Relaxed structures: Fm-3m Ag(111) on Pbcn MgNb2O6(010)

10 cells of Ag(111) on 1 of MgNb2O6(010), with [1-21] along [001]; the film is strained by +0.3% and −1.9% in the plane and +0.8% along its normal. The learned potential PET-MAD placed the film on the substrate, for up to three pairs of terminations. DFT then relaxed up to 6 Å on each side of the interface, with the rest of the substrate held and the rest of the film rigid, and the same atoms of each slab alone.

The interface (Ag50Mg14Nb28O84), relaxed in r2SCAN+rVV10:
176
Lattice="5.0143 0 0 0 14.1566 0 0 0 44.8" pbc="T T F"
O 0.018 1.332 7.116
O 2.479 12.821 7.118
O 2.7 3.507 7.255
O 4.681 5.862 7.282
O 2.834 8.294 7.277
O 4.818 10.651 7.258
Mg 1.251 7.076 7.787
Nb 1.281 2.305 7.924
Nb 1.22 11.848 7.932
Nb 3.724 4.78 8.345
Nb 3.792 9.37 8.342
Mg 3.756 14.154 8.357
O 2.195 1.081 8.892
O 0.283 3.611 8.873
O 2.144 5.727 8.868
O 0.36 8.429 8.866
O 2.223 10.541 8.874
O 0.307 13.076 8.897
O 4.645 5.752 10.044
O 2.875 8.401 10.041
O 4.62 1.171 10.084
O 2.84 3.604 10.143
O 4.681 10.553 10.144
O 2.895 12.981 10.08
Mg 1.252 0 10.42
Nb 1.215 4.846 10.552
Nb 1.291 9.312 10.55
Nb 3.757 2.258 11.237
Nb 3.764 11.9 11.235
Mg 3.76 7.078 11.354
O 0.381 3.473 11.63
O 2.128 10.684 11.629
O 2.158 1.335 11.719
O 2.065 5.968 11.673
O 0.443 8.188 11.673
O 0.349 12.822 11.72
O 4.654 1.344 12.905
O 2.867 12.812 12.905
O 2.911 3.456 13.007
O 4.572 5.958 12.95
O 2.949 8.199 12.95
O 4.611 10.701 13.007
Mg 1.254 7.078 13.243
Nb 1.264 2.256 13.354
Nb 1.244 11.901 13.354
Nb 3.771 4.822 14.099
Nb 3.751 9.334 14.099
Mg 3.761 0 14.21
O 0.403 3.622 14.446
O 2.104 10.534 14.446
O 2.065 1.121 14.503
O 2.147 5.734 14.548
O 0.36 8.423 14.548
O 0.442 13.036 14.503
O 4.654 5.734 15.747
O 2.867 8.423 15.747
O 4.572 1.121 15.792
O 2.911 3.622 15.85
O 4.611 10.534 15.85
O 2.949 13.036 15.792
Mg 1.254 0 16.085
Nb 1.264 4.822 16.196
Nb 1.244 9.334 16.196
Nb 3.771 2.256 16.942
Nb 3.751 11.901 16.942
Mg 3.761 7.078 17.052
O 0.403 3.456 17.288
O 2.065 5.958 17.345
O 0.442 8.199 17.345
O 2.104 10.701 17.288
O 2.147 1.344 17.39
O 0.36 12.812 17.39
O 4.654 1.344 18.59
O 4.572 5.958 18.634
O 2.949 8.199 18.634
O 2.867 12.812 18.59
O 2.911 3.456 18.692
O 4.611 10.701 18.692
Mg 1.254 7.078 18.928
Nb 1.264 2.256 19.038
Nb 1.244 11.901 19.038
Nb 3.771 4.822 19.784
Nb 3.751 9.334 19.784
Mg 3.761 0 19.894
O 0.403 3.622 20.13
O 2.104 10.534 20.13
O 2.065 1.121 20.187
O 2.147 5.734 20.232
O 0.36 8.423 20.232
O 0.442 13.036 20.187
O 4.654 5.734 21.442
O 2.868 8.424 21.443
O 4.578 1.124 21.46
O 2.909 3.624 21.532
O 4.612 10.533 21.532
O 2.944 13.032 21.46
Mg 1.254 0 21.777
Nb 1.264 4.829 21.889
Nb 1.244 9.329 21.888
Nb 3.775 2.253 22.606
Nb 3.748 11.904 22.607
Mg 3.762 7.079 22.771
O 0.402 3.456 22.979
O 2.077 5.95 23.043
O 0.432 8.208 23.045
O 2.106 10.701 22.98
O 2.172 1.339 23.074
O 0.337 12.817 23.073
O 4.676 1.324 24.252
O 2.848 12.833 24.253
O 2.889 3.469 24.365
O 4.632 5.962 24.367
O 2.893 8.197 24.37
O 4.635 10.686 24.367
Nb 1.264 2.269 24.743
Mg 1.255 7.08 24.701
Nb 1.246 11.888 24.743
Mg 3.762 0.001 25.387
Nb 3.754 4.799 25.418
Nb 3.77 9.358 25.423
O 0.328 3.525 25.809
O 2.182 10.633 25.81
O 2.176 1.182 25.885
O 2.309 5.8 25.946
O 0.333 12.978 25.881
O 0.2 8.355 25.954
Ag 2.537 2.159 28.225
Ag 5.005 3.599 28.213
Ag 2.543 5.008 28.233
Ag 0.023 6.402 28.239
Ag 2.546 7.847 28.242
Ag 0.024 9.243 28.239
Ag 2.561 10.65 28.21
Ag 0.023 12.087 28.229
Ag 0.026 0.758 28.321
Ag 2.547 13.491 28.317
Ag 1.69 0.761 30.615
Ag 4.189 2.179 30.594
Ag 1.674 3.586 30.55
Ag 4.186 5.001 30.583
Ag 1.681 6.417 30.577
Ag 4.197 7.822 30.602
Ag 1.677 9.239 30.576
Ag 4.193 10.655 30.567
Ag 1.678 12.058 30.576
Ag 4.2 13.481 30.619
Ag 3.344 0.749 32.941
Ag 0.837 2.164 32.941
Ag 3.344 3.58 32.941
Ag 0.837 4.996 32.941
Ag 3.344 6.411 32.941
Ag 0.837 7.827 32.941
Ag 3.344 9.242 32.941
Ag 0.837 10.658 32.941
Ag 3.344 12.074 32.941
Ag 0.837 13.49 32.941
Ag 5.01 0.745 35.307
Ag 2.502 2.16 35.307
Ag 5.01 3.576 35.307
Ag 2.502 4.992 35.307
Ag 5.01 6.407 35.307
Ag 2.502 7.823 35.307
Ag 5.01 9.239 35.307
Ag 2.502 10.654 35.307
Ag 5.01 12.07 35.307
Ag 2.502 13.486 35.307
Ag 1.66 0.748 37.685
Ag 4.167 2.163 37.685
Ag 1.66 3.579 37.685
Ag 4.167 4.995 37.685
Ag 1.66 6.41 37.685
Ag 4.167 7.826 37.685
Ag 1.66 9.242 37.685
Ag 4.167 10.657 37.685
Ag 1.66 12.073 37.685
Ag 4.167 13.489 37.685

The strained slab of Fm-3m Ag(111) alone (Ag50), relaxed in r2SCAN+rVV10:
50
Lattice="5.0143 0 0 0 14.1566 0 0 0 23.04" pbc="T T F"
Ag 0.031 0.755 6.819
Ag 2.538 2.17 6.819
Ag 0.031 3.586 6.82
Ag 2.539 5.001 6.819
Ag 0.032 6.418 6.819
Ag 2.54 7.833 6.82
Ag 0.033 9.249 6.822
Ag 2.54 10.665 6.819
Ag 0.032 12.08 6.817
Ag 2.539 13.496 6.819
Ag 1.68 0.753 9.172
Ag 4.188 2.167 9.173
Ag 1.681 3.584 9.173
Ag 4.189 4.999 9.173
Ag 1.682 6.415 9.173
Ag 4.189 7.83 9.173
Ag 1.682 9.247 9.173
Ag 4.187 10.663 9.173
Ag 1.68 12.078 9.172
Ag 4.187 13.493 9.172
Ag 3.334 0.753 11.523
Ag 0.826 2.169 11.523
Ag 3.334 3.584 11.523
Ag 0.826 5 11.523
Ag 3.334 6.416 11.523
Ag 0.826 7.831 11.523
Ag 3.334 9.247 11.523
Ag 0.826 10.663 11.523
Ag 3.334 12.078 11.523
Ag 0.826 13.494 11.523
Ag 4.999 0.749 13.89
Ag 2.491 2.165 13.89
Ag 4.999 3.581 13.89
Ag 2.491 4.996 13.89
Ag 4.999 6.412 13.89
Ag 2.491 7.827 13.89
Ag 4.999 9.243 13.89
Ag 2.491 10.659 13.89
Ag 4.999 12.074 13.89
Ag 2.491 13.49 13.89
Ag 1.649 0.752 16.268
Ag 4.156 2.168 16.268
Ag 1.649 3.583 16.268
Ag 4.156 4.999 16.268
Ag 1.649 6.415 16.268
Ag 4.156 7.83 16.268
Ag 1.649 9.246 16.268
Ag 4.156 10.662 16.268
Ag 1.649 12.077 16.268
Ag 4.156 13.493 16.268
